Relaxed point defects in Ba3Nb2O8 (R-3m)

Each is one defect in a periodic cell, named by the atoms that it adds and removes. Nearby atoms may have rearranged, and its site needn't be the most stable one. Unless it was free, the lattice is the bulk crystal's, which may come from another functional.

One Ba vacancy (Ba11Nb8O32, charge -2), relaxed in r2SCAN:
51
Lattice="-6.0604 -3.499 7.1224 0 6.9979 7.1224 -6.0604 3.499 -7.1224" pbc="T T T"
Ba -6.078 3.489 -7.086
O -7.625 2.586 -5.028
O -4.497 2.592 -5.048
O -6.06 5.297 -5.045
Nb -9.143 1.715 -1.505
Nb -2.977 1.717 -1.505
Nb -6.061 7.053 -1.505
O -6.017 3.458 -0.331
Ba -6.062 0.052 -0.014
Ba -9.081 5.229 -0.015
Ba -3.058 5.237 -0.016
O -9.185 1.679 0.354
O -2.891 1.666 0.352
O -6.053 7.13 0.352
Nb -6.048 3.495 1.505
O -6.04 1.714 2.102
O -7.602 4.393 2.068
O -4.511 4.399 2.091
O -7.526 -0.904 2.169
O -4.598 -0.907 2.174
O -10.613 4.427 2.184
O -1.516 4.427 2.173
O -9.158 6.964 2.173
O -2.972 6.969 2.177
Ba -9.467 1.525 2.965
Ba -2.666 1.532 2.967
Ba -6.057 7.42 2.965
Ba -6.062 0.118 4.208
Ba -8.975 5.175 4.199
Ba -3.133 5.185 4.207
O -7.572 2.625 4.886
O -4.546 2.624 4.894
O -6.059 5.246 4.902
O -8.9 -0.016 5.02
O -3.214 -0.019 5.019
O -10.527 2.787 5.015
O -1.596 2.784 5.022
O -7.686 7.712 5.011
O -4.439 7.718 5.018
Nb -6.06 3.496 5.557
O -6.049 0.186 6.778
O -8.933 5.137 6.772
O -3.176 5.155 6.779
O -6.06 3.483 7.424
Nb -6.062 0.077 8.625
Nb -9.018 5.203 8.619
Nb -3.103 5.203 8.627
Ba -6.057 3.494 10.016
O -6.068 1.805 12.113
O -7.526 4.339 12.104
O -4.605 4.343 12.121

One Nb vacancy (Ba12Nb7O32, charge -5), relaxed in r2SCAN:
51
Lattice="-6.0604 -3.499 7.1224 0 6.9979 7.1224 -6.0604 3.499 -7.1224" pbc="T T T"
O -6.068 5.232 -4.972
O -7.564 2.623 -4.945
O -4.555 2.628 -4.949
Ba -6.058 3.51 -2.978
Nb -9.081 1.756 -1.631
Nb -3.036 1.759 -1.631
Nb -6.061 6.984 -1.637
O -6.06 3.507 -0.52
Ba -6.06 10.481 0.028
Ba -6.058 0.819 0.157
O -8.896 1.861 0.229
O -3.224 1.865 0.228
Ba -8.378 4.837 0.162
Ba -3.739 4.84 0.161
O -6.06 6.783 0.225
O -7.551 -0.914 2.048
O -4.566 -0.911 2.048
O -2.988 6.995 2.049
O -10.618 4.398 2.053
O -1.496 4.41 2.053
O -9.133 6.993 2.053
O -6.059 1.599 2.534
O -7.699 4.455 2.544
O -4.416 4.454 2.544
Ba -8.569 2.058 2.867
Ba -3.547 2.058 2.867
Ba -6.058 6.406 2.866
Ba -6.056 -0.13 4.233
Ba -9.201 5.318 4.241
Ba -2.92 5.319 4.243
O -9.038 -0.016 4.82
O -3.081 -0.019 4.821
O -10.605 2.662 4.815
O -1.518 2.666 4.814
O -7.619 7.835 4.822
O -4.497 7.841 4.818
O -7.636 2.608 5.266
O -4.488 2.599 5.265
O -6.055 5.32 5.271
Nb -6.059 3.505 5.724
O -6.064 -0.39 6.769
O -9.463 5.456 6.778
O -2.652 5.454 6.78
O -6.054 3.501 7.558
Nb -6.061 -0.039 8.594
Nb -9.127 5.269 8.598
Nb -2.992 5.266 8.6
Ba -6.062 3.5 9.931
O -6.059 1.777 12.05
O -7.544 4.359 12.061
O -4.573 4.358 12.06

One Nb vacancy (Ba12Nb7O32, charge -4, atomic moments summing to 0.8 μB), loosely relaxed in r2SCAN:
51
Lattice="-6.0604 -3.499 7.1224 0 6.9979 7.1224 -6.0604 3.499 -7.1224" pbc="T T T"
Ba -6.059 3.487 -7.099
O -6.108 5.236 -4.962
O -7.573 2.6 -4.92
O -4.567 2.597 -4.936
Ba -6.052 3.516 -2.959
Nb -9.089 1.751 -1.615
Nb -3.019 1.762 -1.637
Nb -6.056 6.997 -1.641
O -6.067 3.5 -0.512
Ba -3.707 4.864 0.083
Ba -6.04 0.795 0.156
O -8.947 1.839 0.245
O -3.169 1.857 0.223
Ba -8.387 4.864 0.153
O -6.046 6.828 0.22
O -4.558 -0.909 2.044
O -3.074 6.945 2.046
O -9.118 6.981 2.046
O -7.58 -0.909 2.05
O -10.614 4.362 2.072
O -1.572 4.371 2.066
O -5.971 1.639 2.541
O -4.577 4.384 2.523
O -7.58 4.515 2.545
Ba -3.418 1.928 2.867
Ba -8.575 2.041 2.859
Ba -6.097 6.617 2.87
Ba -6.05 -0.101 4.248
Ba -9.16 5.29 4.257
Ba -2.991 5.276 4.29
O -9.034 -0.001 4.825
O -3.082 -0.016 4.843
O -10.6 2.652 4.82
O -1.518 2.663 4.831
O -7.617 7.833 4.848
O -4.497 7.85 4.832
O -7.632 2.644 5.235
O -4.456 2.638 5.23
O -6.006 5.343 5.25
Nb -6.041 3.524 5.7
O -6.08 -0.389 6.787
O -9.482 5.445 6.787
O -2.628 5.462 6.776
O -6.056 3.488 7.534
Nb -6.091 -0.038 8.608
Nb -9.147 5.238 8.602
Nb -2.992 5.255 8.592
Ba -6.051 3.506 9.931
O -6.07 1.78 12.025
O -7.549 4.346 12.033
O -4.569 4.357 12.049

One interstitial O atom (Ba12Nb8O33, charge -2), relaxed in r2SCAN:
53
Lattice="-6.0604 -3.499 7.1224 0 6.9979 7.1224 -6.0604 3.499 -7.1224" pbc="T T T"
O -6.023 5.17 -5.066
O -4.506 2.475 -4.962
O -7.637 2.5 -4.885
Ba -6.05 3.43 -2.902
O -7.363 1.04 -2.029
Nb -9.11 1.616 -1.655
Nb -6.107 6.953 -1.651
Nb -2.917 1.677 -1.588
O -6.044 3.693 -0.353
Ba -3.063 5.126 -0.081
Ba -5.973 10.254 -0.086
O -9.47 1.6 0.166
O -2.989 2.011 0.241
O -6.067 7.146 0.192
Nb -6.139 3.445 1.483
O -5.855 1.65 1.946
O -7.618 -0.903 1.967
O -7.865 3.922 2.019
O -8.695 6.875 1.962
O -4.444 -0.959 2.14
O -1.761 4.115 2.211
O -4.835 4.537 2.233
O -3.189 6.898 2.213
Ba -9.156 1.568 2.725
Ba -3.069 1.551 2.784
Ba -6.041 7.032 2.808
Ba -9.097 5.08 4.144
Ba -6.083 0.112 4.213
Ba -3.175 5.057 4.361
O -10.368 7.505 4.661
O -9.265 -0.122 4.812
O -7.508 2.449 4.847
O -10.625 2.6 4.81
O -7.292 -2.363 4.912
O -3.253 -0.11 4.911
O -4.716 2.482 4.923
O -1.573 2.49 4.94
O -6.34 5.139 4.926
O -4.358 7.603 4.971
Nb -6.157 3.475 5.774
O -9.564 5.232 6.699
O -6.29 0.223 6.803
O -2.488 5.885 6.751
Ba -3.193 1.671 7.04
O -4.605 4.107 7.144
Ba -5.896 6.804 7.073
O -7.25 3.509 7.393
Nb -3.007 5.128 8.422
Nb -9.103 5.073 8.507
Nb -6.223 -0.038 8.639
O -4.791 1.024 9.229
Ba -6.06 3.552 9.747
O -6.241 1.659 11.861

One interstitial O atom (Ba12Nb8O33, charge -1, atomic moments summing to 0.9 μB), relaxed in r2SCAN:
53
Lattice="-6.0604 -3.499 7.1224 0 6.9979 7.1224 -6.0604 3.499 -7.1224" pbc="T T T"
O -5.998 5.168 -5.097
O -4.539 2.463 -4.945
O -7.635 2.56 -4.877
Ba -6.046 3.459 -2.892
O -7.381 1.055 -2.053
Nb -9.124 1.62 -1.644
Nb -2.951 1.684 -1.596
Nb -6.116 6.937 -1.629
O -6.029 3.686 -0.353
Ba -3.064 5.129 -0.069
Ba -5.989 10.236 -0.083
O -9.448 1.616 0.18
O -3.023 1.933 0.241
O -6.049 7.159 0.211
Nb -6.122 3.451 1.482
O -7.629 -0.845 2.014
O -5.842 1.66 1.964
O -7.843 3.951 2.021
O -8.761 6.875 2.004
O -4.495 -1.001 2.178
O -1.746 4.108 2.181
O -4.799 4.554 2.192
O -3.047 6.906 2.171
Ba -9.176 1.601 2.729
Ba -3.069 1.575 2.796
Ba -6.04 7.024 2.815
Ba -9.129 5.088 4.142
Ba -6.099 0.063 4.189
Ba -3.12 5.103 4.265
O -10.399 7.491 4.715
O -9.26 -0.1 4.831
O -7.554 2.456 4.847
O -10.627 2.604 4.838
O -6.346 5.149 4.814
O -7.334 -2.417 4.935
O -3.308 -0.111 4.915
O -4.655 2.572 4.857
O -4.368 7.593 4.946
O -1.561 2.447 4.957
Nb -6.156 3.475 5.608
O -9.46 5.231 6.723
O -6.283 0.238 6.774
O -2.605 5.655 6.762
Ba -3.179 1.627 7.041
O -4.753 4.133 7.14
Ba -5.927 6.797 7.072
O -7.001 3.592 7.384
Nb -9.098 5.126 8.548
Nb -2.994 5.147 8.538
Nb -6.204 -0.043 8.608
O -4.781 1.016 9.217
Ba -6.093 3.507 9.856
O -6.258 1.645 11.88

One interstitial Ba atom (Ba13Nb8O32, charge +2), relaxed in r2SCAN:
53
Lattice="-6.0604 -3.499 7.1224 0 6.9979 7.1224 -6.0604 3.499 -7.1224" pbc="T T T"
O -6.037 5.268 -5.008
O -7.435 2.584 -4.768
O -4.506 2.607 -4.777
Ba -5.975 3.807 -2.745
O -8.689 3.351 -1.905
Nb -9.508 1.659 -1.701
O -4.932 1.102 -1.582
Nb -3.141 1.795 -1.409
Nb -6.039 7.092 -1.364
O -5.494 3.923 -0.075
Ba -0.116 0.014 0.011
Ba -7.023 1.751 0.043
O -9.695 1.463 0.147
O -2.517 1.921 0.335
O -6.33 7.162 0.483
O -7.61 -0.399 1.602
Nb -5.777 3.907 1.775
O -7.66 4.015 1.941
O -10.68 4.355 2.121
O -1.518 4.421 2.094
O -5.448 2.109 2.206
O -4.334 -0.959 2.316
O -9.001 6.854 2.304
O -4.554 5.152 2.388
Ba -9.37 1.825 2.798
Ba -2.89 1.531 2.887
Ba -5.948 7.301 3.097
Ba -6.386 -0.061 4.06
Ba -8.983 5.041 4.243
Ba -2.827 5.138 4.31
O -5.105 -2.301 4.741
O -6.129 4.941 4.741
O -7.578 2.372 4.763
O -4.383 2.482 4.842
O -9.129 -0.026 4.903
O -1.914 7.693 4.872
O -10.606 2.675 5.047
O -1.426 2.657 5.032
O -8.097 7.476 5.027
Nb -6.013 3.178 5.374
O -5.981 0.227 6.65
O -9.654 5.084 6.771
O -3.055 5.146 6.969
Ba -3.077 1.841 7.133
Ba -9.041 1.859 7.118
Ba -5.545 5.981 7.088
O -5.96 3.409 7.234
Nb -6.114 0.006 8.504
Nb -9.115 5.409 8.519
Nb -2.826 5.104 8.831
O -8.666 3.75 9.191
Ba -6.084 3.273 9.916
O -6.172 1.792 12.12

O in place of one Ba atom (Ba11Nb8O33, charge -2), loosely relaxed in r2SCAN:
52
Lattice="-6.0604 -3.499 7.1224 0 6.9979 7.1224 -6.0604 3.499 -7.1224" pbc="T T T"
O -7.614 2.588 -4.856
O -4.506 2.588 -4.861
O -6.06 5.327 -4.786
Ba -6.059 3.476 -2.9
Nb -9.083 1.775 -1.543
Nb -3.038 1.775 -1.542
Nb -6.061 6.919 -1.383
O -6.049 8.887 -1.046
O -6.061 3.338 -0.3
Ba -6.062 0.058 -0.001
O -8.982 1.839 0.314
O -3.139 1.841 0.314
O -6.064 6.348 0.393
Nb -6.061 3.509 1.553
O -9.106 6.996 2.147
O -3.015 6.995 2.145
O -7.542 -0.845 2.199
O -4.579 -0.844 2.194
O -6.062 1.762 2.215
O -7.615 4.333 2.212
O -4.507 4.332 2.212
O -10.578 4.39 2.187
O -1.541 4.393 2.186
Ba -9.133 1.777 2.857
Ba -2.987 1.776 2.857
Ba -6.061 7.059 2.852
Ba -6.06 0.013 4.313
Ba -9.182 5.323 4.301
Ba -2.943 5.322 4.298
O -7.573 2.612 4.946
O -4.547 2.612 4.946
O -6.06 5.289 4.92
O -9.112 0.046 4.961
O -3.01 0.047 4.963
O -10.573 2.674 5.022
O -1.548 2.676 5.019
O -7.558 7.879 4.957
O -4.561 7.877 4.955
Nb -6.06 3.529 5.555
O -6.062 0.151 6.849
O -8.866 5.213 6.822
O -3.244 5.21 6.822
Ba -9.058 1.729 7.154
Ba -3.061 1.733 7.154
O -6.058 3.504 7.409
Nb -6.06 0.02 8.705
Nb -9.065 5.273 8.669
Nb -3.054 5.273 8.67
Ba -6.061 3.662 9.956
O -6.065 1.671 11.7
O -4.484 4.421 11.949
O -7.636 4.42 11.952

O in place of one Ba atom (Ba11Nb8O33, charge -1, atomic moments summing to 0.9 μB), loosely relaxed in r2SCAN:
52
Lattice="-6.0604 -3.499 7.1224 0 6.9979 7.1224 -6.0604 3.499 -7.1224" pbc="T T T"
O -6.059 5.309 -4.904
O -7.55 2.462 -4.779
O -4.566 2.461 -4.776
Ba -6.062 3.594 -2.875
Nb -9.114 1.794 -1.581
Nb -2.998 1.823 -1.575
Nb -6.08 6.925 -1.266
O -6.021 9.095 -0.864
O -6.056 3.179 -0.297
Ba -6.097 0.279 -0.001
O -9.018 1.79 0.272
O -3.017 1.959 0.276
O -6.102 6.198 0.435
Nb -6.069 3.551 1.535
O -4.474 -0.769 1.918
O -7.608 -0.818 1.966
O -7.652 4.337 2.174
O -4.506 4.366 2.185
O -9.234 7.007 2.225
O -2.912 6.996 2.218
O -6.06 1.834 2.276
O -10.618 4.401 2.285
O -1.504 4.42 2.3
Ba -9.14 1.792 2.812
Ba -2.999 1.77 2.812
Ba -6.043 7.112 2.89
Ba -6.056 -0.043 4.268
Ba -9.034 5.301 4.304
Ba -3.096 5.301 4.314
O -9.172 0.082 4.904
O -7.625 2.672 4.909
O -4.505 2.677 4.896
O -7.653 7.767 4.945
O -2.97 0.077 4.953
O -10.692 2.648 5.045
O -1.447 2.646 5.012
O -6.07 5.291 4.973
O -4.456 7.756 5.005
Nb -6.063 3.5 5.523
O -6.068 0.321 6.844
O -9.435 4.841 6.812
O -2.635 4.803 6.81
Ba -9.002 1.752 7.156
Ba -3.128 1.796 7.155
O -6.038 3.445 7.37
Nb -9.162 5.211 8.632
Nb -2.945 5.207 8.62
Nb -6.07 0.048 8.701
Ba -6.066 3.642 9.897
O -4.577 4.546 11.928
O -7.539 4.56 11.938
O -6.062 1.856 12.017

O in place of one Ba atom (Ba11Nb8O33, charge -3, atomic moments summing to 0.9 μB), loosely relaxed in r2SCAN:
52
Lattice="-6.0604 -3.499 7.1224 0 6.9979 7.1224 -6.0604 3.499 -7.1224" pbc="T T T"
O -4.377 2.737 -4.889
Ba -6.154 3.554 -2.946
O -4.721 5.787 -2.191
O -4.765 1.264 -2.116
Nb -9.129 1.805 -1.621
Nb -3.083 1.863 -1.546
Nb -5.968 6.971 -1.432
O -6.26 3.442 -0.313
Ba -6.315 0.16 -0.019
O -4.428 7.626 -0.004
O -8.901 1.699 0.222
O -3.207 2.212 0.28
O -6.533 6.491 0.371
Nb -6.131 3.611 1.527
O -4.412 -0.51 1.984
O -0.373 1.774 2.139
O -10.476 4.045 2.058
O -4.528 4.387 2.14
O -7.541 -0.994 2.192
O -6.251 1.865 2.203
O -7.586 4.543 2.237
O -1.425 4.553 2.226
O -2.968 7.033 2.245
O -7.543 9.248 2.248
Ba -9.123 1.728 2.786
Ba -3.057 1.824 2.795
Ba -5.92 7.083 2.802
Ba -6.049 0.08 4.239
Ba -9.198 5.275 4.292
Ba -2.963 5.214 4.357
O -4.718 -2.226 4.832
O -8.755 0.045 4.845
O -11.885 5.121 4.808
O -7.761 7.747 4.786
O -2.865 0.089 4.939
O -4.675 2.549 4.925
O -1.543 2.847 4.929
O -7.69 2.911 4.922
O -5.757 5.353 5.008
O -1.836 7.59 5.063
Nb -6.08 3.601 5.6
O -8.446 5.509 6.744
O -6.298 0.223 6.792
O -3.097 4.807 6.873
Ba -8.97 1.716 7.119
Ba -2.97 1.923 7.109
O -6.094 3.438 7.444
Nb -9.103 5.227 8.535
Nb -6.117 -0.01 8.63
Nb -3.113 5.188 8.691
O -3.541 3.514 9.414
Ba -6.248 3.54 10.077

O in place of one Nb atom (Ba12Nb7O33, charge +1), loosely relaxed in r2SCAN:
52
Lattice="-6.0604 -3.499 7.1224 0 6.9979 7.1224 -6.0604 3.499 -7.1224" pbc="T T T"
O -7.557 2.635 -4.881
O -4.564 2.637 -4.874
O -6.059 5.225 -4.862
Ba -6.065 3.491 -2.766
Nb -6.066 7.042 -1.552
Nb -9.114 1.728 -1.546
Nb -3.004 1.721 -1.548
Ba -12.117 0.006 0.006
O -6.041 3.553 0.051
O -2.896 1.635 0.293
O -9.231 1.654 0.295
O -6.071 7.19 0.289
O -6.048 3.522 1.496
O -6.048 2.124 1.965
O -7.259 4.22 1.994
O -4.832 4.218 2.001
O -7.582 -0.816 2.177
O -4.541 -0.822 2.178
O -10.554 4.331 2.167
O -1.568 4.331 2.164
O -9.034 6.973 2.172
O -3.081 6.975 2.166
Ba -9.1 1.742 2.845
Ba -3.03 1.746 2.841
Ba -6.063 6.992 2.838
Ba -6.061 -0.032 4.306
Ba -9.113 5.259 4.3
Ba -3.019 5.256 4.296
O -7.601 2.596 4.915
O -4.534 2.593 4.917
O -6.067 5.262 4.918
O -9.124 0.004 4.999
O -2.997 0.01 4.997
O -10.606 2.613 4.99
O -1.531 2.626 4.983
O -7.553 7.872 4.99
O -4.557 7.855 4.979
Nb -6.067 3.487 5.506
O -6.061 -0.117 6.85
O -9.157 5.295 6.846
O -2.983 5.278 6.845
Ba -9.092 1.754 7.092
Ba -3.039 1.761 7.091
Ba -6.055 6.961 7.088
O -6.067 3.494 7.359
Nb -6.061 -0.038 8.704
Nb -9.117 5.266 8.702
Nb -3.005 5.262 8.702
Ba -6.063 3.501 9.933
O -6.056 1.778 11.995
O -7.553 4.368 11.997
O -4.558 4.367 11.995

O in place of one Nb atom (Ba12Nb7O33, charge -1), loosely relaxed in r2SCAN:
52
Lattice="-6.0604 -3.499 7.1224 0 6.9979 7.1224 -6.0604 3.499 -7.1224" pbc="T T T"
O -7.526 2.602 -4.93
O -6.019 5.218 -4.936
O -4.526 2.625 -4.828
Ba -6.128 3.534 -2.817
Nb -3.004 1.737 -1.586
Nb -9.111 1.766 -1.598
Nb -6.085 7.006 -1.595
O -6.097 3.481 -0.254
Ba -8.945 5.157 -0.026
Ba -6.076 0.457 0.078
Ba -3.449 5.028 0.102
O -9.073 1.748 0.255
O -3.091 1.781 0.266
O -6.043 6.975 0.258
O -6.156 3.531 1.704
O -4.529 -0.875 2.12
O -7.565 -0.844 2.095
O -7.278 4.17 2.094
O -1.511 4.351 2.114
O -8.986 6.934 2.144
O -3.037 6.988 2.09
O -10.499 4.309 2.151
O -6.16 1.806 2.376
O -4.608 4.438 2.413
Ba -8.999 1.764 2.848
Ba -3.298 1.924 2.833
Ba -6.014 6.882 2.849
Ba -6.061 0.009 4.28
Ba -9.072 5.24 4.315
Ba -3.016 5.263 4.279
O -9.022 -0.002 4.923
O -3.095 0.031 4.892
O -10.667 2.561 4.902
O -1.575 2.663 4.895
O -4.502 7.815 4.911
O -7.56 7.941 4.895
O -4.574 2.623 5.093
O -7.711 2.714 5.053
O -6.21 5.32 5.074
Nb -6.13 3.534 5.631
O -5.944 -0.205 6.821
O -2.802 5.251 6.827
O -9.44 5.453 6.818
Ba -12.052 6.961 7.139
O -6.097 3.502 7.472
Nb -9.123 5.276 8.644
Nb -6.016 -0.038 8.666
Nb -2.974 5.23 8.672
Ba -6.07 3.514 9.956
O -6.027 1.761 12.008
O -4.539 4.338 12.005
O -7.526 4.348 12.074

O in place of one Nb atom (Ba12Nb7O33, charge -3), loosely relaxed in r2SCAN:
52
Lattice="-6.0604 -3.499 7.1224 0 6.9979 7.1224 -6.0604 3.499 -7.1224" pbc="T T T"
O -7.383 2.493 -5.027
O -6.085 5.299 -4.905
O -4.376 2.825 -4.837
Ba -6.136 3.475 -2.91
Nb -9.057 1.748 -1.649
Nb -2.975 1.79 -1.6
Nb -6.162 7.03 -1.597
O -6.209 3.391 -0.452
Ba -12.002 0.077 -0.014
Ba -6.028 0.783 0.073
Ba -8.433 4.794 0.102
Ba -3.679 4.965 0.145
O -9.113 1.821 0.214
O -3.187 1.825 0.253
O -6.085 6.805 0.257
O -7.439 -0.777 1.942
O -4.421 -0.826 2.036
O -10.478 4.308 2.015
O -9.012 6.928 2.073
O -6.533 1.842 2.518
O -7.588 4.018 2.515
O -4.271 4.567 2.563
Ba -9.156 1.793 2.897
Ba -3.357 2.154 2.872
O -6.402 3.244 2.934
Ba -5.925 6.604 2.873
Ba -5.983 -0.115 4.225
Ba -2.781 5.488 4.203
Ba -9.083 5.256 4.329
O -2.954 -0.016 4.798
O -4.446 7.871 4.826
O -8.989 0.033 4.911
O -10.82 2.536 4.855
O -1.7 2.806 4.896
O -7.558 7.82 4.868
O -4.888 2.198 4.991
O -6.237 5.243 5.109
O -7.97 2.803 5.319
Nb -6.216 3.417 5.566
O -6.099 -0.483 6.749
O -2.669 5.324 6.763
O -9.549 5.649 6.783
O -5.924 3.418 7.387
Nb -6.006 -0.018 8.551
Nb -2.889 5.22 8.593
Nb -9.056 5.411 8.562
O -7.449 1.004 9.133
O -9.032 3.629 9.089
Ba -5.943 3.513 9.814
O -4.526 4.403 11.925
O -5.979 1.798 12.031
O -7.495 4.418 12.021

Nb in place of one O atom (Ba12Nb9O31, charge +1), loosely relaxed in r2SCAN:
52
Lattice="-6.0604 -3.499 7.1224 0 6.9979 7.1224 -6.0604 3.499 -7.1224" pbc="T T T"
O -4.433 2.666 -4.862
O -5.972 5.327 -4.876
O -7.394 2.73 -4.786
Ba -5.891 3.617 -2.707
O -8.687 3.587 -1.658
O -7.274 1.206 -1.644
Nb -9.132 1.719 -1.594
Nb -2.922 1.64 -1.492
Nb -6.115 7.152 -1.487
Ba -12.017 0.064 -0.019
Ba -3.109 5.22 0.002
O -9.533 1.487 0.219
Nb -7.436 2.702 0.157
O -2.657 1.417 0.335
O -6.169 7.475 0.343
O -6.693 1.582 1.81
O -8.041 3.911 1.807
Nb -6.052 3.506 1.889
O -1.563 4.347 2.081
O -4.428 4.449 2.13
O -3.071 6.98 2.088
O -4.308 -0.696 2.345
O -8.808 7.104 2.344
Ba -9.28 1.642 2.869
Ba -2.812 1.754 2.878
Ba -5.941 7.192 2.888
Ba -6.208 0.002 4.129
Ba -9.171 5.115 4.132
Ba -2.995 5.266 4.209
O -4.69 2.484 4.669
O -6.26 5.205 4.69
O -7.708 2.552 4.88
O -10.729 2.595 5.044
O -1.647 2.89 5.013
O -4.358 7.609 5.014
O -9.202 -0.077 5.056
Nb -6.149 3.451 5.348
O -6.109 -0.063 6.716
O -9.202 5.226 6.719
O -3.095 5.203 6.942
Ba -3.238 2.198 7.11
Ba -5.759 6.601 7.111
O -5.878 3.595 7.188
Nb -6.075 0.032 8.572
Nb -9.074 5.227 8.573
Nb -2.843 5.348 8.788
O -7.415 5.863 9.14
O -4.701 1.148 9.157
Ba -6.105 3.48 9.852
O -4.496 4.374 11.787
O -6.001 1.828 11.967
O -7.463 4.434 11.955

Nb in place of one Ba atom (Ba11Nb9O32, charge +3), loosely relaxed in r2SCAN:
52
Lattice="-6.0604 -3.499 7.1224 0 6.9979 7.1224 -6.0604 3.499 -7.1224" pbc="T T T"
Ba -6.03 3.494 -2.882
Nb -9.051 1.766 -1.412
Nb -3.054 1.766 -1.403
Nb -6.058 6.956 -1.403
O -10.744 0.781 -1.319
O -1.35 0.799 -1.31
O -6.052 8.913 -1.295
O -6.053 3.466 -0.458
Ba -6.056 0.024 -0.01
Ba -3.025 5.24 0.004
O -8.506 2.013 0.31
O -3.576 2.067 0.318
O -6.034 6.325 0.308
Nb -6.06 3.498 1.416
O -7.564 4.355 2.145
O -7.659 -0.867 2.241
O -6.054 1.775 2.16
O -10.622 4.263 2.225
O -1.498 4.257 2.232
O -4.566 4.363 2.158
O -8.995 7.071 2.192
O -3.111 7.064 2.211
O -4.426 -0.837 2.264
Ba -8.945 1.838 2.833
Ba -3.171 1.833 2.849
Ba -6.053 6.831 2.826
Ba -6.059 0.172 4.29
Ba -8.951 5.171 4.276
Ba -3.178 5.161 4.289
O -9.028 -0.068 4.893
O -3.112 -0.051 4.928
O -10.642 2.706 4.872
O -1.512 2.742 4.91
O -4.441 7.846 4.887
O -7.663 7.866 4.855
O -7.557 2.635 4.967
O -4.574 2.655 4.972
O -6.078 5.236 4.965
Nb -6.072 3.511 5.714
O -6.063 0.637 6.809
O -8.491 4.923 6.796
O -3.666 4.97 6.807
Ba -3.053 1.751 7.124
Nb -12.109 7 7.106
O -6.069 3.47 7.59
O -6.043 -1.93 8.401
O -10.738 6.206 8.376
O -1.367 6.207 8.359
Nb -6.06 0.028 8.527
Nb -9.044 5.226 8.508
Nb -3.068 5.242 8.51
Ba -6.074 3.514 10.022

Nb in place of one Ba atom (Ba11Nb9O32, charge +2, atomic moments summing to 0.9 μB), loosely relaxed in r2SCAN:
52
Lattice="-6.0604 -3.499 7.1224 0 6.9979 7.1224 -6.0604 3.499 -7.1224" pbc="T T T"
Ba -5.977 3.467 -2.939
O -10.712 0.761 -1.38
O -1.378 0.795 -1.44
Nb -9.048 1.761 -1.426
Nb -3.046 1.756 -1.424
Nb -6.057 6.959 -1.423
O -6.026 8.898 -1.38
O -6.031 3.472 -0.471
Ba -6.053 0.022 -0.008
Ba -3.032 5.238 -0.001
O -8.495 1.997 0.303
O -3.542 2.029 0.32
O -6.025 6.351 0.302
Nb -6.058 3.497 1.404
O -7.563 4.356 2.131
O -7.631 -0.878 2.248
O -6.051 1.775 2.153
O -10.608 4.245 2.224
O -4.566 4.36 2.151
O -3.081 7.047 2.225
O -8.984 7.065 2.195
O -4.437 -0.834 2.278
O -1.504 4.259 2.251
Ba -8.957 1.821 2.816
Ba -6.049 6.847 2.812
Ba -3.158 1.826 2.853
Ba -6.068 0.166 4.302
Ba -8.976 5.185 4.27
Ba -3.17 5.175 4.299
O -7.65 7.881 4.828
O -9.036 -0.06 4.883
O -3.15 -0.044 4.936
O -10.65 2.68 4.85
O -1.537 2.76 4.917
O -4.461 7.851 4.869
O -7.569 2.64 4.97
O -4.587 2.659 4.981
O -6.086 5.242 4.969
Nb -6.086 3.518 5.72
O -6.08 0.626 6.817
O -8.536 4.941 6.789
O -3.638 4.99 6.814
Ba -3.062 1.764 7.124
Nb -12.104 6.993 7.111
O -6.075 3.488 7.595
O -6.059 -1.919 8.485
Nb -6.067 0.02 8.543
Nb -9.044 5.226 8.528
Nb -3.062 5.252 8.532
O -10.708 6.194 8.525
O -1.378 6.215 8.453
Ba -6.119 3.54 10.069
